Relaxed crystal structures

CaAu (Cmcm), relaxed in PBE:
{"group": "Cmcm", "cell": {"a": 4.003, "b": 11.132, "c": 4.637}, "sites": [["Ca", "4c", 0, 0.1397, 0.25], ["Au", "4c", 0, 0.4188, 0.25]]}

Ca5Au4 (P21/c), relaxed in PBE:
{"group": "P2_1/c", "cell": {"a": 8.108, "b": 8.107, "c": 7.785, "beta": 109.32}, "sites": [["Ca", "2a", 0, 0, 0], ["Ca", "4e", 0.3074, 0.8216, 0.4317], ["Ca", "4e", 0.2561, 0.1702, 0.7529], ["Au", "4e", 0.4175, 0.032, 0.1448], ["Au", "4e", -0.0135, 0.1322, 0.3701]]}

Ca3Au4 (R-3), relaxed in PBE:
{"group": "R-3", "cell": {"a": 13.868, "c": 6.009}, "sites": [["Ca", "18f", 0.0451, 0.2092, 0.2363], ["Au", "18f", 0.2776, 0.2219, 0.2779], ["Au", "3a", 0, 0, 0], ["Au", "3b", 0, 0, 0.5]]}

Ca3Au4 (Immm), relaxed in PBE:
{"group": "Immm", "cell": {"a": 3.899, "b": 20.022, "c": 4.495}, "sites": [["Ca", "2a", 0, 0, 0], ["Ca", "4h", 0, 0.1881, 0.5], ["Au", "4g", 0, 0.4318, 0], ["Au", "4h", 0, 0.3444, 0.5]]}

Ca3Au2 (R-3), relaxed in PBE:
{"group": "R-3", "cell": {"a": 9.107, "c": 17.705}, "sites": [["Ca", "3a", 0, 0, 0], ["Ca", "6c", 0, 0, 0.1988], ["Ca", "18f", 0.328, 0.9187, 0.0735], ["Au", "18f", 0.313, 0.2628, 0.0976]]}

CaAu (Pnma), relaxed in PBE:
{"group": "Pnma", "cell": {"a": 7.507, "b": 4.641, "c": 5.906}, "sites": [["Ca", "4c", 0.1809, 0.25, 0.1378], ["Au", "4c", 0.0403, 0.25, 0.6443]]}

CaAu (Pnma), relaxed in PBE:
{"group": "Pnma", "cell": {"a": 15.058, "b": 4.641, "c": 5.9}, "sites": [["Ca", "4c", 0.215, 0.25, 0.523], ["Ca", "4c", 0.9656, 0.25, 0.7534], ["Au", "4c", 0.1455, 0.25, 0.029], ["Au", "4c", 0.895, 0.25, 0.2589]]}

CaAu (P21/m), relaxed in PBE:
{"group": "P2_1/m", "cell": {"a": 11.341, "b": 4.642, "c": 5.913, "beta": 97.04}, "sites": [["Ca", "2e", 0.1202, 0.25, 0.3903], ["Ca", "2e", 0.454, 0.25, 0.2429], ["Ca", "2e", 0.7872, 0.25, 0.0883], ["Au", "2e", 0.027, 0.25, 0.8624], ["Au", "2e", 0.3602, 0.25, 0.7269], ["Au", "2e", 0.6937, 0.25, 0.5738]]}

Ca3Au (Pnma), relaxed in PBE:
{"group": "Pnma", "cell": {"a": 7.867, "b": 9.852, "c": 6.825}, "sites": [["Ca", "8d", 0.1747, 0.0635, 0.3381], ["Ca", "4c", 0.0354, 0.25, 0.8582], ["Au", "4c", 0.877, 0.25, 0.4522]]}

Ca2Au3 (Cmcm), relaxed in PBE:
{"group": "Cmcm", "cell": {"a": 3.818, "b": 28.598, "c": 4.513}, "sites": [["Ca", "4c", 0, 0.0713, 0.25], ["Ca", "4c", 0, 0.7931, 0.25], ["Au", "4c", 0, 0.4732, 0.25], ["Au", "4c", 0, 0.378, 0.25], ["Au", "4c", 0, 0.6832, 0.25]]}

Ca3Au4 (Pmma), relaxed in PBE:
{"group": "Pmma", "cell": {"a": 4.582, "b": 3.87, "c": 19.751}, "sites": [["Au", "2e", 0.25, 0, 0.9629], ["Au", "2e", 0.25, 0, 0.8256], ["Au", "2e", 0.25, 0, 0.2613], ["Au", "2f", 0.25, 0.5, 0.5459], ["Ca", "2f", 0.25, 0.5, 0.1018], ["Ca", "2f", 0.25, 0.5, 0.7063], ["Ca", "2e", 0.25, 0, 0.4183]]}

CaAu (I41/amd), relaxed in PBE:
{"group": "I4_1/amd", "origin": 2, "cell": {"a": 4.297, "c": 22.622}, "sites": [["Ca", "8e", 0, 0.25, 0.179], ["Au", "8e", 0, 0.25, 0.042]]}
